Relaxed structures: Sr2Mg5Si3

In Sr2Mg5Si3, every Sr atom was replaced by Ca, Ba or La. Each began in the structure of Sr2Mg5Si3, and the atoms and the lattice relaxed within its symmetry.

Sr2Mg5Si3 (P4mm), relaxed in PBEsol (VASP):
{"group": "P4mm", "cell": {"a": 4.452, "c": 11.868}, "sites": [["Mg", "1a", 0, 0, 0.5942], ["Mg", "2c", 0, 0.5, 0.2355], ["Mg", "2c", 0, 0.5, 0.7619], ["Si", "1a", 0, 0, 0.3699], ["Si", "1b", 0.5, 0.5, 0.0998], ["Si", "1b", 0.5, 0.5, 0.8985], ["Sr", "1a", 0, 0, 0.9987], ["Sr", "1b", 0.5, 0.5, 0.4716]]}

Sr2Mg5Si3 (P4mm), relaxed in BEEF-vdW (VASP):
{"group": "P4mm", "cell": {"a": 4.496, "c": 11.925}, "sites": [["Mg", "1a", 0, 0, 0.5943], ["Mg", "2c", 0, 0.5, 0.2355], ["Mg", "2c", 0, 0.5, 0.7614], ["Si", "1a", 0, 0, 0.369], ["Si", "1b", 0.5, 0.5, 0.1002], ["Si", "1b", 0.5, 0.5, 0.8983], ["Sr", "1a", 0, 0, 0.9988], ["Sr", "1b", 0.5, 0.5, 0.4731]]}

Sr2Mg5Si3 (P4mm), relaxed in WC (GPAW):
{"group": "P4mm", "cell": {"a": 4.455, "c": 11.875}, "sites": [["Mg", "1a", 0, 0, 0.5942], ["Mg", "2c", 0, 0.5, 0.2356], ["Mg", "2c", 0, 0.5, 0.7617], ["Si", "1a", 0, 0, 0.3699], ["Si", "1b", 0.5, 0.5, 0.1], ["Si", "1b", 0.5, 0.5, 0.8984], ["Sr", "1a", 0, 0, 0.9986], ["Sr", "1b", 0.5, 0.5, 0.4718]]}

Sr2Mg5Si3 (P4mm), relaxed in r2SCAN+D4 (VASP):
{"group": "P4mm", "cell": {"a": 4.476, "c": 11.855}, "sites": [["Mg", "1a", 0, 0, 0.5939], ["Mg", "2c", 0, 0.5, 0.2357], ["Mg", "2c", 0, 0.5, 0.7616], ["Si", "1a", 0, 0, 0.3683], ["Si", "1b", 0.5, 0.5, 0.1003], ["Si", "1b", 0.5, 0.5, 0.8981], ["Sr", "1a", 0, 0, 0.9989], ["Sr", "1b", 0.5, 0.5, 0.4733]]}

Ca2Mg5Si3 (P4mm), relaxed in PBEsol (VASP):
{"group": "P4mm", "cell": {"a": 4.331, "c": 11.883}, "sites": [["Ca", "1a", 0, 0, 0.9965], ["Ca", "1b", 0.5, 0.5, 0.4683], ["Mg", "1a", 0, 0, 0.5926], ["Mg", "2c", 0, 0.5, 0.2364], ["Mg", "2c", 0, 0.5, 0.7624], ["Si", "1a", 0, 0, 0.3736], ["Si", "1b", 0.5, 0.5, 0.0983], ["Si", "1b", 0.5, 0.5, 0.9007]]}

Ca2Mg5Si3 (P4mm), relaxed in WC (GPAW):
{"group": "P4mm", "cell": {"a": 4.336, "c": 11.883}, "sites": [["Ca", "1a", 0, 0, 0.9965], ["Ca", "1b", 0.5, 0.5, 0.4686], ["Mg", "1a", 0, 0, 0.5927], ["Mg", "2c", 0, 0.5, 0.2364], ["Mg", "2c", 0, 0.5, 0.7622], ["Si", "1a", 0, 0, 0.3736], ["Si", "1b", 0.5, 0.5, 0.0985], ["Si", "1b", 0.5, 0.5, 0.9005]]}

Ba2Mg5Si3 (P4mm), relaxed in PBEsol (VASP):
{"group": "P4mm", "cell": {"a": 4.596, "c": 11.782}, "sites": [["Ba", "1a", 0, 0, 0.0032], ["Ba", "1b", 0.5, 0.5, 0.4701], ["Mg", "1a", 0, 0, 0.5953], ["Mg", "2c", 0, 0.5, 0.2346], ["Mg", "2c", 0, 0.5, 0.7627], ["Si", "1a", 0, 0, 0.3651], ["Si", "1b", 0.5, 0.5, 0.1027], ["Si", "1b", 0.5, 0.5, 0.8966]]}

Ba2Mg5Si3 (P4mm), relaxed in WC (GPAW):
{"group": "P4mm", "cell": {"a": 4.604, "c": 11.796}, "sites": [["Ba", "1a", 0, 0, 0.003], ["Ba", "1b", 0.5, 0.5, 0.471], ["Mg", "1a", 0, 0, 0.5953], ["Mg", "2c", 0, 0.5, 0.2348], ["Mg", "2c", 0, 0.5, 0.7624], ["Si", "1a", 0, 0, 0.365], ["Si", "1b", 0.5, 0.5, 0.1027], ["Si", "1b", 0.5, 0.5, 0.8963]]}

La2Mg5Si3 (P4mm), relaxed in PBEsol (VASP):
{"group": "P4mm", "cell": {"a": 4.318, "c": 11.937}, "sites": [["La", "1a", 0, 0, 0.9952], ["La", "1b", 0.5, 0.5, 0.4678], ["Mg", "1a", 0, 0, 0.5949], ["Mg", "2c", 0, 0.5, 0.2351], ["Mg", "2c", 0, 0.5, 0.7616], ["Si", "1a", 0, 0, 0.3766], ["Si", "1b", 0.5, 0.5, 0.0989], ["Si", "1b", 0.5, 0.5, 0.9005]]}

La2Mg5Si3 (P4mm), relaxed in BEEF-vdW (VASP):
{"group": "P4mm", "cell": {"a": 4.369, "c": 11.96}, "sites": [["La", "1a", 0, 0, 0.9947], ["La", "1b", 0.5, 0.5, 0.4694], ["Mg", "1a", 0, 0, 0.5956], ["Mg", "2c", 0, 0.5, 0.2351], ["Mg", "2c", 0, 0.5, 0.761], ["Si", "1a", 0, 0, 0.3755], ["Si", "1b", 0.5, 0.5, 0.0999], ["Si", "1b", 0.5, 0.5, 0.9002]]}

La2Mg5Si3 (P4mm), relaxed in WC (GPAW):
{"group": "P4mm", "cell": {"a": 4.325, "c": 11.931}, "sites": [["La", "1a", 0, 0, 0.9951], ["La", "1b", 0.5, 0.5, 0.4681], ["Mg", "1a", 0, 0, 0.595], ["Mg", "2c", 0, 0.5, 0.2352], ["Mg", "2c", 0, 0.5, 0.7615], ["Si", "1a", 0, 0, 0.3765], ["Si", "1b", 0.5, 0.5, 0.0992], ["Si", "1b", 0.5, 0.5, 0.9003]]}

La2Mg5Si3 (P4mm), relaxed in r2SCAN+D4 (VASP):
{"group": "P4mm", "cell": {"a": 4.359, "c": 11.868}, "sites": [["La", "1a", 0, 0, 0.9944], ["La", "1b", 0.5, 0.5, 0.4706], ["Mg", "1a", 0, 0, 0.5955], ["Mg", "2c", 0, 0.5, 0.2351], ["Mg", "2c", 0, 0.5, 0.761], ["Si", "1a", 0, 0, 0.3747], ["Si", "1b", 0.5, 0.5, 0.1003], ["Si", "1b", 0.5, 0.5, 0.8999]]}

Ca2Mg5Si3 (P4mm), held on the lattice of Sr2Mg5Si3, relaxed in r2SCAN (VASP):
{"group": "P4mm", "cell": {"a": 4.489, "c": 11.878}, "sites": [["Ca", "1a", 0, 0, 0.9969], ["Ca", "1b", 0.5, 0.5, 0.4715], ["Mg", "1a", 0, 0, 0.592], ["Mg", "2c", 0, 0.5, 0.2356], ["Mg", "2c", 0, 0.5, 0.7633], ["Si", "1a", 0, 0, 0.3698], ["Si", "1b", 0.5, 0.5, 0.0998], ["Si", "1b", 0.5, 0.5, 0.8998]]}

Ca2Mg5Si3 (P4mm), held on the lattice of Sr2Mg5Si3, relaxed in PBEsol (VASP):
{"group": "P4mm", "cell": {"a": 4.452, "c": 11.869}, "sites": [["Ca", "1a", 0, 0, 0.9971], ["Ca", "1b", 0.5, 0.5, 0.4694], ["Mg", "1a", 0, 0, 0.5925], ["Mg", "2c", 0, 0.5, 0.236], ["Mg", "2c", 0, 0.5, 0.7628], ["Si", "1a", 0, 0, 0.3713], ["Si", "1b", 0.5, 0.5, 0.0994], ["Si", "1b", 0.5, 0.5, 0.9001]]}

Ca2Mg5Si3 (P4mm), held on the lattice of Sr2Mg5Si3, relaxed in WC (GPAW):
{"group": "P4mm", "cell": {"a": 4.456, "c": 11.869}, "sites": [["Ca", "1a", 0, 0, 0.9971], ["Ca", "1b", 0.5, 0.5, 0.4697], ["Mg", "1a", 0, 0, 0.5926], ["Mg", "2c", 0, 0.5, 0.236], ["Mg", "2c", 0, 0.5, 0.7627], ["Si", "1a", 0, 0, 0.3713], ["Si", "1b", 0.5, 0.5, 0.0996], ["Si", "1b", 0.5, 0.5, 0.8999]]}
